Relaxed surfaces of PbLaCuS3 (Pnma)

Miller indices refer to the conventional cell with roughly a = 8.1 Å, b = 4.1 Å, c = 15.9 Å. A slab's termination, or an adsorbate's site, needn't be the most stable one. Unless it was free, the lattice is the bulk crystal's, which may come from another functional.

A (001) slab (4 Cu, 4 La, 4 Pb and 12 S atoms), relaxed in r2SCAN+rVV10 with the first 8 atoms held:
24
Lattice="4.1117 0 0 0 8.0448 0 0 0 30.1008" pbc="T T F"
La 1.028 1.999 12.907
S 1.028 7.072 13.271
S 3.084 3.953 13.831
Cu 1.028 5.035 14.331
S 1.028 1.469 15.804
Pb 3.084 7.353 15.77
Pb 3.084 3.33 16.697
S 1.028 5.491 16.662
S 3.084 2.534 7.784
Pb 1.028 4.737 7.96
S 3.084 6.569 8.712
Pb 1.028 0.832 8.812
Cu 3.084 2.941 10.048
S 1.028 4.084 10.674
S 3.084 0.979 11.253
La 3.084 6.058 11.574
Cu 1.028 0.96 18.123
S 3.084 7.952 18.662
S 1.028 3.042 19.14
La 1.028 5.957 19.646
La 3.084 2.036 20.765
S 3.084 4.969 21.358
S 1.028 0.179 21.824
Cu 3.084 7.165 21.891

A (101) slab (8 Cu, 8 La, 8 Pb and 24 S atoms), relaxed in r2SCAN+rVV10:
48
Lattice="4.1117 0 0 0 17.8193 0 0 0 30.5771" pbc="T T F"
S 1.028 8.55 7.674
Pb 3.084 10.049 8.594
S 3.084 15.272 8.581
S 3.084 4.749 9.401
La 1.028 6.672 9.738
Cu 3.084 16.914 10.1
La 1.028 14.481 10.204
Pb 1.028 2.488 10.349
S 1.028 11.65 10.784
S 3.084 8.474 10.927
S 1.028 17.457 11.011
Cu 1.028 9.459 11.628
Cu 3.084 4.813 11.7
S 3.084 2.501 12.244
S 3.084 14.594 12.411
S 1.028 5.719 12.542
Pb 3.084 11.731 12.736
La 3.084 17.503 13.237
Cu 1.028 14.619 13.56
La 3.084 7.445 13.86
S 1.028 9.386 13.932
Pb 1.028 3.577 14.433
S 1.028 16.481 14.9
S 1.028 12.724 14.973
S 3.084 5.095 15.604
S 3.084 1.339 15.677
Pb 3.084 14.242 16.144
S 3.084 8.434 16.646
La 1.028 10.374 16.717
Cu 3.084 3.2 17.017
La 1.028 0.316 17.34
Pb 1.028 6.088 17.841
S 3.084 12.1 18.035
S 1.028 3.225 18.166
S 1.028 15.318 18.333
Cu 3.084 8.36 18.949
Cu 1.028 13.006 18.878
S 3.084 0.362 19.566
S 1.028 9.345 19.65
S 3.084 6.169 19.793
Pb 3.084 15.332 20.228
La 3.084 3.338 20.373
Cu 1.028 0.906 20.477
La 3.084 11.147 20.839
S 1.028 13.071 21.176
S 1.028 2.547 21.996
Pb 1.028 7.77 21.983
S 3.084 9.269 22.903

A (011) slab (12 Cu, 12 La, 12 Pb and 36 S atoms), relaxed in r2SCAN+rVV10:
72
Lattice="8.0448 0 0 0 16.423 0 0 0 27.8144" pbc="T T F"
Pb 7.572 4.805 8.084
Pb 4.495 13.016 8.084
S 0.143 7.594 8.393
S 3.88 15.805 8.393
S 7.098 1.662 8.857
S 4.969 9.874 8.857
La 1.893 1.262 9.219
La 2.129 9.474 9.219
Cu 1.44 6.335 9.688
Cu 2.583 14.546 9.688
S 1.601 4.1 9.771
S 5.592 5.043 9.848
S 2.421 12.311 9.771
S 6.475 13.255 9.848
Cu 5.476 2.786 9.921
Cu 6.591 10.997 9.921
La 6.09 7.864 10.507
La 5.977 16.076 10.507
S 3.108 7.43 10.722
S 0.915 15.642 10.722
S 3.944 1.767 11.293
S 0.078 9.978 11.293
Pb 7.472 3.742 11.859
Pb 4.595 11.953 11.859
Pb 3.345 4.544 12.034
Pb 0.677 12.756 12.034
S 7.972 6.432 12.552
S 4.095 14.643 12.552
S 7.066 0.722 13.026
S 5.002 8.933 13.026
La 1.994 0.305 13.164
La 2.028 8.516 13.164
Cu 5.046 1.72 13.443
Cu 7.021 9.932 13.443
S 1.524 3.183 13.819
S 2.499 11.395 13.819
S 5.546 3.999 13.995
S 6.521 12.211 13.995
Cu 1.024 5.462 14.371
Cu 2.999 13.673 14.371
La 6.016 6.877 14.65
La 6.051 15.089 14.65
S 3.043 6.46 14.789
S 0.979 14.672 14.789
S 3.949 0.75 15.263
S 0.073 8.962 15.263
Pb 7.367 2.638 15.781
Pb 4.7 10.849 15.781
Pb 3.449 3.441 15.956
Pb 0.573 11.652 15.956
S 7.966 5.416 16.521
S 4.101 13.627 16.521
S 4.937 7.963 17.092
S 7.13 16.175 17.092
La 1.955 7.529 17.307
La 2.068 15.741 17.307
Cu 1.454 4.396 17.893
Cu 2.569 12.608 17.893
S 1.57 2.139 17.966
S 5.623 3.083 18.043
S 2.452 10.351 17.966
S 6.444 11.294 18.043
Cu 5.462 0.847 18.127
Cu 6.605 9.059 18.127
La 5.916 5.92 18.595
La 6.151 14.131 18.595
S 3.075 5.52 18.958
S 0.947 13.731 18.958
S 7.902 7.8 19.421
S 4.165 16.011 19.421
Pb 3.55 2.377 19.731
Pb 0.472 10.589 19.731

A (100) slab (8 Cu, 8 La, 8 Pb and 24 S atoms), relaxed in r2SCAN+rVV10:
48
Lattice="4.1117 0 0 0 15.9 0 0 0 31.5901" pbc="T T F"
S 1.028 1.581 7.918
Pb 1.028 4.203 8.36
S 3.084 7.063 8.654
S 1.028 11.241 8.894
Cu 1.028 13.318 9.345
La 3.084 0.947 9.725
La 1.028 8.52 9.807
S 3.084 3.773 10.203
S 1.028 15.002 10.629
Cu 3.084 6.058 10.709
Pb 3.084 12.077 10.835
S 3.084 9.483 11.776
S 1.028 6.399 11.893
Pb 1.028 3.611 12.549
S 3.084 1.057 12.725
Cu 1.028 10.046 12.82
S 1.028 12.386 13.181
La 1.028 15.245 13.695
La 3.084 7.295 13.849
S 3.084 4.373 14.32
Cu 3.084 2.034 14.808
S 1.028 8.986 14.843
Pb 3.084 11.561 14.972
S 3.084 14.364 15.698
S 1.028 1.536 15.892
Pb 1.028 4.339 16.618
S 3.084 6.914 16.747
Cu 1.028 13.866 16.782
S 1.028 11.527 17.27
La 1.028 8.605 17.741
La 3.084 0.655 17.895
S 3.084 3.514 18.409
Cu 3.084 5.854 18.77
S 1.028 14.843 18.865
Pb 3.084 12.289 19.041
S 3.084 9.501 19.697
S 1.028 6.417 19.814
Pb 1.028 3.823 20.755
Cu 1.028 9.842 20.881
S 3.084 0.898 20.961
S 1.028 12.127 21.387
La 3.084 7.38 21.783
La 1.028 14.953 21.865
Cu 3.084 2.582 22.245
S 3.084 4.659 22.696
S 1.028 8.837 22.936
Pb 3.084 11.697 23.23
S 3.084 14.319 23.672

A (001) slab (8 Cu, 8 La, 8 Pb and 24 S atoms), relaxed in r2SCAN+rVV10 with the first 27 atoms held:
48
Lattice="4.1117 0 0 0 8.0448 0 0 0 46.0008" pbc="T T F"
Cu 1.028 5.035 14.331
S 1.028 1.469 15.804
Pb 3.084 7.353 15.77
Pb 3.084 3.33 16.697
S 1.028 5.491 16.662
Cu 1.028 1.012 18.136
S 3.084 7.975 18.636
S 1.028 3.049 19.196
La 1.028 6.022 19.559
La 3.084 2.023 20.857
S 3.084 4.996 21.221
S 1.028 0.07 21.781
Cu 3.084 7.032 22.281
Pb 1.028 4.714 23.72
S 3.084 2.554 23.754
Pb 1.028 0.692 24.647
S 3.084 6.576 24.612
Cu 3.084 3.01 26.086
S 1.028 4.092 26.586
S 3.084 0.973 27.146
La 3.084 6.046 27.509
La 1.028 1.999 28.807
S 1.028 7.072 29.171
S 3.084 3.953 29.731
Cu 1.028 5.035 30.231
S 1.028 1.469 31.704
Pb 3.084 7.353 31.67
S 3.084 2.539 7.791
Pb 1.028 4.744 7.965
S 3.084 6.579 8.711
Pb 1.028 0.843 8.825
Cu 3.084 2.945 10.058
S 1.028 4.087 10.68
S 3.084 0.986 11.267
La 3.084 6.065 11.566
La 1.028 2.003 12.931
S 1.028 7.071 13.264
S 3.084 3.952 13.827
Pb 3.084 3.348 32.564
S 1.028 5.507 32.58
Cu 1.028 0.967 34.02
S 3.084 7.956 34.559
S 1.028 3.051 35.031
La 1.028 5.965 35.558
La 3.084 2.046 36.656
S 3.084 4.977 37.267
S 1.028 0.19 37.725
Cu 3.084 7.175 37.797
